Relaxed structures: amorphous Y87Si8Ti5 oxide

A learned potential made each cell by melting and quenching, and DFT then relaxed it at 0 K.

A cell of the glass, with its volume free (O61Si3Ti2Y34), relaxed in r2SCAN+rVV10:
100
Lattice="11.1136 0 0 0 11.1136 0 0 0 11.1136" pbc="T T T"
O 5.423 4.678 0.13
Ti 5.97 0.358 0.232
O 0.211 6.878 0.275
O 7.67 10.9 0.293
O 8.426 2.577 0.819
O 3.297 5.994 0.913
Y 9.622 0.586 1.029
O 0.627 1.562 0.954
Si 1.833 2.62 1.024
Y 9.861 4.226 1.078
O 7.971 8.195 1.103
Y 7.033 6.18 1.337
Y 3.946 8.413 1.306
O 1.115 4.098 1.371
O 5.319 10.17 1.437
O 5.622 1.725 1.549
O 10.926 9.852 1.471
O 2.615 10.271 1.785
Y 9.976 7.873 1.888
Y 4.516 3.703 1.992
O 2.699 2.213 2.361
O 9.081 5.811 2.531
O 6.426 4.511 2.616
Y 7.152 9.543 2.745
Y 4.147 0.419 2.833
O 8.281 0.475 3.042
Y 7.502 2.534 3.002
Y 1.927 5.942 2.976
O 5.953 7.557 3
O 9.864 2.987 3.089
O 2.975 7.93 3.322
Y 1.275 9.619 3.326
O 0.334 7.527 3.462
Y 0.779 2.382 3.636
O 3.658 4.845 3.613
O 9.116 9.095 3.67
O 4.932 2.153 4.159
O 5.614 10.312 4.164
O 0.203 0.323 4.268
O 0.805 4.475 4.284
Y 6.715 5.921 4.471
Y 9.74 4.823 4.572
O 2.989 10.553 4.623
O 7.848 3.801 4.762
Y 4.377 8.633 4.877
Y 9.165 0.064 5.047
Y 10.101 7.92 5.284
Y 3.92 3.728 5.435
O 8.561 6.43 5.47
O 1.937 2.422 5.601
Y 5.141 0.671 5.828
O 6.097 7.644 5.872
O 5.662 4.88 6.023
Y 1.542 0.261 6.171
O 7.429 1.085 6.166
O 0.159 6.287 6.158
O 8.763 9.347 6.349
O 0.605 9.184 6.421
Y 0.994 4.267 6.627
O 2.904 5.382 6.727
Y 7.292 3.335 6.785
Ti 7.079 8.752 7.022
O 10.583 0.669 7.063
O 9.878 3.923 7.108
O 3.689 8.149 7.107
O 5.815 10.06 7.12
O 5.165 2.429 7.222
Y 1.674 7.372 7.246
O 3.41 0.34 7.326
Y 5.079 6.225 7.59
Y 10.189 9.946 8.222
Y 6.931 0.569 8.41
O 6.702 7.616 8.401
O 1.564 3.178 8.538
O 7.067 4.786 8.46
O 8.078 9.921 8.645
Y 10.453 2.199 8.745
O 8.224 2.277 8.78
Y 9.152 5.431 8.773
Y 3.883 9.746 8.777
Y 3.543 2.052 8.88
O 0.584 6.267 8.885
O 0.688 8.81 9.336
O 3.742 5.688 9.418
O 9.52 7.626 9.468
O 2.826 0.327 9.855
Si 11.098 7.445 9.884
O 5.678 10.236 9.879
O 10.491 0.265 9.963
O 5.665 1.692 9.958
O 10.554 4.051 10.063
Y 1.586 4.779 10.189
Y 7.284 8.709 10.226
Y 7.07 3.429 10.309
O 3.016 8.765 10.546
Si 4.446 5.928 10.848
O 8.295 5.256 10.905
O 2.902 3.025 10.995
O 5.457 7.222 11.026
Y 1.412 10.357 10.996

A cell of the glass, with its volume free (O61Si3Ti2Y34), relaxed in r2SCAN+rVV10:
100
Lattice="11.2482 0 0 0 11.2482 0 0 0 11.2482" pbc="T T T"
Y 0.251 5.9 0.041
O 2.67 3.627 0.239
O 10.931 3.68 0.17
O 4.992 6.78 0.321
Y 4.531 2.403 0.552
O 9.293 9.64 0.561
Y 2.374 10.331 0.722
Y 7.438 0.37 0.881
O 0.43 0.158 0.989
Y 8.919 3.405 1.034
Y 1.131 2.303 1.153
Y 3.269 5.673 1.225
Y 5.511 8.763 1.208
O 9.78 7.119 1.299
O 7.287 4.821 1.614
O 1.237 5.656 1.937
O 5.893 1.668 2.029
O 3.978 9.985 2.043
O 3.052 1.465 2.13
O 8.495 1.759 2.397
O 1.319 8.869 2.395
Y 10.478 9.523 2.449
O 6.665 10.366 2.594
O 4.343 4.409 2.732
O 9.676 4.281 2.922
O 3.468 7.323 2.93
Y 8.436 6.23 3.038
O 6.508 7.606 3.056
O 0.753 2.884 3.23
Y 4.766 0.251 3.263
Y 6.761 3.061 3.502
Si 2.214 8.158 3.589
Y 2.979 2.966 3.828
Y 0.309 5.14 3.781
O 9.093 8.478 3.836
O 10.689 11.105 3.798
Y 10.002 1.983 3.934
Y 5.164 6.166 3.869
Y 7.055 9.324 4.402
O 6.96 5.099 4.455
O 1.352 7.111 4.532
O 4.969 2.233 4.604
O 2.619 9.349 4.672
O 9.711 5.979 4.914
O 8.258 2.618 5.084
Y 1.027 10.951 5.227
O 1.946 4.393 5.266
O 5.237 10.572 5.263
O 2.404 1.442 5.377
O 4.712 7.008 5.871
Y 9.67 7.948 5.883
O 10.917 1.337 6.033
Y 8.377 4.528 6.081
O 8.122 9.609 6.356
Y 4.402 1.276 6.489
Y 2.446 6.256 6.473
Y 4.033 9.203 6.511
O 11.099 9.659 6.548
Y 1.147 2.799 6.716
O 7.647 6.879 6.87
Y 9.307 0.111 7.059
O 10.408 4.146 7.117
Ti 5.893 6.038 7.328
O 11.205 6.842 7.258
O 6.511 4.34 7.366
O 3.032 10.969 7.633
O 2.534 8.051 7.793
Si 11.139 5.374 7.928
O 4.053 5.629 7.933
O 5.79 0.937 8.001
O 1.433 4.81 7.952
O 8.651 1.883 8.137
O 2.923 2.355 8.057
O 5.367 9.103 8.217
Y 0.53 8.764 8.446
Y 7.481 8.597 8.58
O 9.489 9.924 8.791
Ti 2.148 0.702 8.982
O 0.474 1.612 8.963
Y 6.741 2.607 9.001
O 6.114 6.731 8.991
Y 9.976 3.063 9.376
Y 3.133 4.208 9.365
O 10.497 5.347 9.375
Y 3.999 7.487 9.535
Y 5.082 10.843 9.621
O 1.248 10.428 9.692
O 8.121 3.965 10.202
O 5.18 3.975 10.25
O 2.346 6.177 10.44
O 8.199 7.474 10.45
O 10.896 8.03 10.431
Y 10.436 11.104 10.433
O 3.198 0.855 10.491
O 6.075 1.311 10.672
O 3.812 9.26 10.716
Y 6.741 5.567 10.832
O 6.599 9.85 10.831
O 9.147 1.467 10.955
Si 9.46 8.082 11.239

A cell of the glass, with its volume free (O61Si3Ti2Y34), relaxed in r2SCAN+rVV10:
100
Lattice="11.2612 0 0 0 11.2612 0 0 0 11.2612" pbc="T T T"
O 0.345 2.917 0.138
Y 4.745 5.124 0.118
Ti 1.333 6.68 0.203
Y 9.198 7.605 0.408
Y 0.93 9.774 0.397
Y 4.35 0.212 1.042
O 2.292 1.139 1.045
O 5.844 9.723 1.128
Y 10.584 1.391 1.248
O 5.974 1.582 1.291
O 8.648 2.295 1.307
Y 8.118 4.437 1.381
O 0.816 5.354 1.351
O 1.634 8.018 1.47
Y 3.839 8.292 1.63
Y 2.144 3.376 1.7
O 5.471 6.708 1.671
Y 7.573 0.018 1.938
O 4.147 4.216 2.011
O 8.688 9.19 2.118
O 0.131 10.652 2.147
O 8.714 6.423 2.179
Y 7.013 7.879 2.768
O 3.441 10.327 2.78
O 0.44 2.277 2.937
O 6.791 4.216 3.063
Y 5.44 2.52 3.21
Y 1.793 0.446 3.347
O 3.258 2.122 3.376
Y 0.083 5.614 3.419
O 9.011 0.325 3.607
O 6.119 0.434 3.693
Y 4.674 5.58 3.661
O 3.818 7.601 3.668
Y 10.318 9.578 3.829
O 9.783 4.232 4.037
O 0.184 7.582 4.142
O 2.134 5.067 4.237
O 6.656 6.546 4.537
Y 10.205 2.013 4.557
O 6.409 9.155 4.648
O 0.172 0.002 4.844
Y 7.876 4.669 4.834
Y 4.491 10.481 4.819
O 4.95 3.709 5.075
Y 2.766 3.071 5.299
Y 2.281 7.305 5.271
Y 7.527 11.259 5.348
O 8.132 2.324 5.507
O 2.811 0.54 5.612
Ti 5.749 7.742 5.768
O 9.108 9.613 5.834
O 0.634 2.928 5.937
O 4.493 6.244 6.043
O 4.135 8.728 6.159
O 5.696 0.193 6.46
O 1.216 8.812 6.455
Y 1.092 10.869 6.745
O 7.471 4.881 7.109
Y 5.29 4.422 7.161
O 10.342 1.46 7.355
Si 11.191 2.88 7.375
O 2.113 6.401 7.44
Si 9.243 9.3 7.419
O 3.488 3.118 7.465
O 6.335 7.616 7.476
Y 8.232 2.891 7.598
O 10.162 4.108 7.687
O 9.383 7.702 7.805
Y 4.624 1.15 7.97
Y 4.001 7.491 8.078
O 10.643 9.908 8.088
O 8.099 10.182 8.223
Y 0.46 7.683 8.303
O 6.23 2.608 8.367
O 0.936 2.943 8.651
O 2.652 0.053 8.763
Y 7.81 6.486 8.75
Y 2.498 4.673 8.867
O 4.606 5.54 8.969
O 4.638 9.42 9.035
O 2.179 8.726 9.125
Y 9.605 0.292 9.324
Si 3.181 9.931 9.498
O 8.958 2.399 9.623
O 0.764 5.779 9.761
Y 10.511 4.149 10.011
O 5.216 0.575 10.096
Y 6.569 9.849 10.085
Y 1.837 1.68 10.272
O 7.53 7.94 10.347
O 0.061 0.265 10.597
Y 6.886 2.084 10.608
O 9.058 5.624 10.585
O 3.036 3.555 10.725
O 11.166 8.028 10.773
O 8.081 11.252 10.924
O 6.648 4.193 11.09
O 3.114 6.663 11.103
O 3.097 10.015 11.121

A cell of the glass, with its volume free (O61Si3Ti2Y34), relaxed in r2SCAN+rVV10:
100
Lattice="11.1674 0 0 0 11.1674 0 0 0 11.1674" pbc="T T T"
O 5.042 9.785 0.002
O 5.724 3.666 0.233
O 1.341 8.925 0.322
Y 9.569 5.435 0.451
O 8.149 9.745 0.465
O 10.544 3.489 0.746
O 9.984 7.71 0.735
Y 1.492 3.868 0.792
Y 10.388 10.244 0.788
O 0.86 5.889 1.082
O 3.115 1.096 1.19
Y 3.189 9.853 1.323
Y 6.37 10.905 1.386
Y 5.99 5.393 1.536
O 6.391 7.547 1.563
O 3.352 7.441 1.705
O 3.494 4.764 1.934
O 0.106 0.533 2.144
O 8.186 5.548 2.083
Y 0.568 7.709 2.239
Y 8.449 8 2.279
Y 10.261 2.37 2.592
O 8.11 1.551 2.703
Si 3.437 6.191 2.748
O 5.45 1.519 2.891
O 1.249 3.256 2.93
O 4.628 10.058 2.901
Y 3.372 2.546 3.066
O 10.069 9.424 3.147
O 7.25 9.782 3.061
O 1.885 9.228 3.32
Si 6.82 2.163 3.51
O 6.691 3.771 3.598
O 4.848 6.202 3.601
O 10.372 6.615 3.723
Y 5.719 8.329 3.681
O 2.223 6.463 3.778
Y 0.855 11.014 4.034
O 9.988 3.822 4.272
Y 0.696 4.976 4.349
Y 8.604 10.844 4.285
Y 8.277 5.151 4.353
O 2.722 0.963 4.54
O 7.735 7.366 4.549
Y 4.831 0.128 4.804
O 6.91 1.293 4.941
O 3.796 3.542 4.884
O 10.278 0.99 4.978
Y 2.117 8.235 5.341
Y 10.006 7.897 5.535
O 5.59 9.428 5.57
O 0.437 9.565 5.8
Y 4.723 5.243 5.894
O 0.758 6.749 6.129
O 8.78 9.736 6.147
O 1.022 3.943 6.173
O 8.148 3.783 6.326
O 3.87 7.232 6.306
Y 10.259 2.902 6.391
Y 2.678 2.426 6.51
O 4.564 1.169 6.776
Y 7.052 8.29 6.921
Y 6.915 1.919 7.088
O 6.378 6.049 7.071
Y 10.497 11.006 7.091
O 9.053 6.987 7.319
O 2.934 9.426 7.337
O 0.749 1.459 7.357
O 3.457 4.415 7.496
Si 3.837 8.081 7.695
O 9.069 1.438 7.946
Y 1.182 5.42 7.963
O 6.607 0.154 8.221
Y 8.085 5.056 8.171
O 10.396 4.279 8.305
O 5.2 8.596 8.366
Y 4.574 10.961 8.508
O 6.393 3.401 8.688
O 2.912 7.325 8.78
O 7.687 8.845 8.991
O 10.492 9.806 9.003
Y 1.373 9.108 9.169
O 0.463 7.061 9.379
Y 9.541 7.778 9.393
O 4.049 1.947 9.541
Y 4.389 4.308 9.475
Y 8.212 10.897 9.596
Y 10.388 2.459 9.737
O 2.693 10.721 9.923
O 2.313 4.762 10.056
O 8.082 6.319 10.161
O 8.509 3.648 10.332
O 1.295 2.244 10.413
Ti 6.922 2.813 10.406
Y 6.225 7.989 10.498
Ti 2.753 1.243 10.569
O 4.843 6.193 10.668
O 9.829 0.699 10.761
O 6.924 1.084 10.865
Y 2.531 6.716 10.888

A cell of the glass, with its volume free (O61Si3Ti2Y34), relaxed in r2SCAN+rVV10:
100
Lattice="11.1582 0 0 0 11.1582 0 0 0 11.1582" pbc="T T T"
Y 0.635 3.324 0.131
Y 8.604 5.286 0.297
O 1.261 5.521 0.297
O 0.759 0.81 0.543
O 3.975 0.104 0.584
Y 6.59 0.154 0.655
O 6.581 9.115 0.843
O 2.955 3.053 0.879
O 3.72 6.683 0.877
Y 3.911 9.041 0.871
O 8.704 0.389 1.136
Y 0.304 7.416 1.25
O 10.398 9.384 1.208
O 9.297 6.962 1.519
O 5.803 1.812 1.914
O 1.866 9.028 1.855
Y 5.67 6.613 1.983
Y 2.709 4.945 2.058
O 8.052 4.362 2.154
Y 8.514 9 2.232
O 0.201 3.5 2.266
Y 0.467 10.801 2.326
Y 3.431 1.479 2.362
Y 9.248 2.531 2.354
O 4.744 4.94 2.879
O 4.564 8.381 2.924
O 6.575 10.72 3.119
O 1.575 6.561 3.168
Si 6.296 1.15 3.392
O 2.37 11.139 3.516
O 7.299 7.525 3.619
O 10.828 1.167 3.755
O 2.755 3.169 3.759
Y 8.54 5.54 3.851
Y 2.755 8.974 3.942
O 7.59 1.883 3.967
O 9.815 9.781 4.009
O 10.289 7.012 4.056
O 4.893 1.382 4.194
Y 0.614 3.186 4.439
O 9.639 3.737 4.481
Si 0.631 6.691 4.474
Y 5.903 9.057 4.601
Y 4.737 3.642 4.789
O 6.781 4.483 5.021
Ti 10.454 11.102 5.181
O 1.298 7.939 5.347
O 0.791 5.398 5.46
O 4.063 9.967 5.495
Y 3.024 0.741 5.72
Y 9.246 8.177 5.745
O 4.729 7.489 5.903
Y 8.165 2.963 5.955
O 0.989 10.976 5.954
O 9.499 1.129 6.145
O 8.713 6.09 6.231
O 7.352 9.088 6.235
O 1.438 2.508 6.454
O 4.184 4.865 6.495
Y 6.38 6.052 6.499
Y 2.741 6.398 6.48
O 4.288 2.213 6.664
O 10.047 9.9 6.739
O 7.183 1.592 7.406
Y 10.547 5.32 7.478
Y 1.009 9.38 7.52
Y 8.181 10.792 7.566
O 9.669 3.377 7.742
O 10.654 7.616 7.715
Y 4.509 8.975 7.734
Y 11.086 1.578 7.827
Y 2.918 3.461 7.968
O 2.614 7.917 7.981
O 3.316 10.91 8
O 6.842 4.479 8.086
O 1.677 5.35 8.183
Y 5.275 1.03 8.262
O 5.989 7.015 8.453
O 6.283 10.162 8.664
O 0.64 10.849 9.049
O 9.263 0.81 9.11
O 1.265 2.461 9.321
Y 8.121 2.719 9.335
Si 10.199 7.654 9.31
O 3.899 2.156 9.469
Ti 6.034 5.385 9.471
O 9.619 6.141 9.523
O 9.072 8.85 9.566
O 4.285 4.889 9.684
Y 2.659 6.588 9.942
Y 2.411 0.634 10.04
Y 6.78 8.397 9.955
O 4.273 8.502 10.001
O 6.401 1.517 10.18
O 0.413 7.943 10.161
O 6.839 4.083 10.617
Y 10.203 10.768 10.63
O 6.677 6.484 11.027
Y 4.995 3.006 11.098
O 9.583 3.28 11.092

A cell of the glass, with its volume free (O61Si3Ti2Y34), relaxed in r2SCAN+rVV10:
100
Lattice="11.1889 0 0 0 11.1889 0 0 0 11.1889" pbc="T T T"
O 5.874 6.155 0.085
Y 8.625 6.354 0.068
O 1.943 9.256 0.09
O 7.632 8.467 0.424
O 3.877 0.849 0.512
O 3.999 4.096 0.461
O 5.05 8.877 0.721
Y 6.502 10.766 0.765
O 8.76 11.144 0.897
Y 3.199 7.791 0.997
Si 5.176 5.063 1.058
Y 1.688 4.646 1.252
O 10.511 7.377 1.447
Y 1.957 11.067 1.438
O 10.823 4.325 1.777
Y 9.276 9.239 1.815
O 6.104 4.081 1.932
Y 9.827 2.313 1.966
O 0.81 1.832 2.081
O 4.536 6.175 2.127
Y 6.35 7.662 2.079
O 6.214 0.966 2.29
Y 4.617 2.362 2.275
O 7.975 6.246 2.278
O 0.139 10.16 2.444
O 1.94 6.525 2.51
O 2.934 8.99 2.959
O 7.22 9.486 3.04
Y 9.912 5.755 3.097
O 2.465 3.594 3.187
Y 0.676 8.204 3.246
O 2.8 0.958 3.395
Si 1.691 2.177 3.403
O 8.89 3.754 3.544
O 9.351 0.964 3.713
Y 3.631 7.008 3.947
O 9.69 8.525 3.938
Y 6.858 4.631 4.059
Y 7.046 0.48 4.168
O 5.342 3.013 4.247
O 5.903 6.969 4.326
O 0.814 2.229 4.771
Y 3.14 10.325 4.76
Y 10.311 10.523 4.843
O 0.285 6.297 4.922
Y 7.736 8.307 4.943
O 8.59 6.119 5.06
O 5.159 11.112 5.146
O 1.073 9.36 5.166
Y 9.632 2.592 5.268
O 7.536 2.121 5.689
Y 1.672 4.446 5.669
O 3.124 6.03 5.753
O 3.853 8.506 5.831
O 8.193 10.328 5.756
O 10.739 4.176 6.35
Ti 9.928 6.013 6.256
Y 5.179 2.719 6.384
O 6.169 4.796 6.38
O 10.348 0.815 6.503
O 2.931 2.892 6.523
Y 5.134 6.754 6.561
Y 1.491 7.715 6.659
Y 1.453 1.352 6.931
O 10.307 7.734 6.929
O 2.805 10.831 7.002
O 6.65 8.353 7.071
Y 5.176 10.135 7.093
Y 8.07 0.817 7.381
O 9.027 5.428 7.722
O 5.806 0.966 7.761
O 1.438 5.341 7.904
Y 8.816 8.494 8.372
O 8.288 2.793 8.501
Y 6.956 4.95 8.517
O 1.585 8.46 8.615
O 0.208 2.081 8.681
Y 10.745 4.302 8.718
O 4.785 6.437 8.676
O 5.01 3.584 8.771
O 8.336 10.559 8.916
O 2.628 1.383 9.037
O 4.685 9.839 9.242
Y 3.22 4.946 9.278
O 7.636 6.975 9.338
Y 2.574 10.207 9.326
Y 4.788 1.633 9.685
Si 1.325 1.942 9.868
Y 5.812 7.975 9.946
O 10.445 5.865 10.141
O 10.129 9.008 10.124
Ti 8.028 2.668 10.285
Y 9.902 11.155 10.304
O 1.549 3.44 10.43
Y 0.527 7.575 10.391
O 7.747 4.393 10.59
O 0.916 0.598 10.718
O 6.716 1.437 10.667
O 9.646 2.253 10.933
O 2.343 6.247 10.88
